Relaxed structures: Nb(110) on HfC(110) (rock salt structure)

The metal film is strained to fit the substrate, and the learned potential PET-MAD placed it. DFT then relaxed the substrate's upper half and the film's two nearest planes, with the rest of the film rigid.

The substrate's slab alone (15 C and 15 Hf atoms), relaxed in r2SCAN+rVV10:
30
Lattice="3.2741 4.6302 0 -6.5481 4.6302 0 0 0 26.8295" pbc="T T F"
C -3.274 2.315 5.5
C 0 2.315 5.5
C -3.274 6.945 5.5
Hf 0 0.001 5.58
Hf -3.274 4.631 5.58
Hf 0 4.631 5.58
C -4.911 4.631 7.022
C -1.637 4.631 7.022
C 1.637 4.631 7.022
Hf -1.637 2.316 7.056
Hf 1.637 2.316 7.056
Hf -1.637 6.946 7.056
Hf 0 0 8.716
C -3.274 2.315 8.716
C 0 2.315 8.716
Hf -3.274 4.63 8.716
Hf 0 4.63 8.716
C -3.274 6.945 8.716
Hf -1.637 2.316 10.376
Hf 1.637 2.316 10.376
C -4.911 4.631 10.41
C -1.637 4.631 10.41
C 1.637 4.631 10.41
Hf -1.637 6.946 10.376
Hf 0 0.001 11.852
C -3.274 2.315 11.931
C 0 2.315 11.931
Hf -3.274 4.631 11.852
Hf 0 4.631 11.852
C -3.274 6.945 11.931

The strained film alone (24 Nb atoms), relaxed in r2SCAN+rVV10:
24
Lattice="3.2741 4.6302 0 -6.5481 4.6302 0 0 0 26.8295" pbc="T T F"
Nb -0.406 1.47 14.281
Nb -3.135 2.242 14.281
Nb 1.231 3.786 14.281
Nb -1.498 4.557 14.281
Nb -4.226 5.329 14.281
Nb -2.589 7.644 14.281
Nb -0.952 3.014 16.537
Nb -3.681 3.785 16.537
Nb -6.409 4.557 16.537
Nb 0.685 5.329 16.537
Nb -2.044 6.1 16.537
Nb -4.772 6.872 16.537
Nb -0.405 1.472 18.886
Nb -3.134 2.243 18.886
Nb 1.232 3.787 18.886
Nb -1.497 4.558 18.886
Nb -4.225 5.33 18.886
Nb -2.588 7.645 18.886
Nb -0.951 3.015 21.216
Nb -3.679 3.787 21.216
Nb -6.408 4.558 21.216
Nb 0.686 5.33 21.216
Nb -2.042 6.102 21.216
Nb -4.771 6.873 21.216
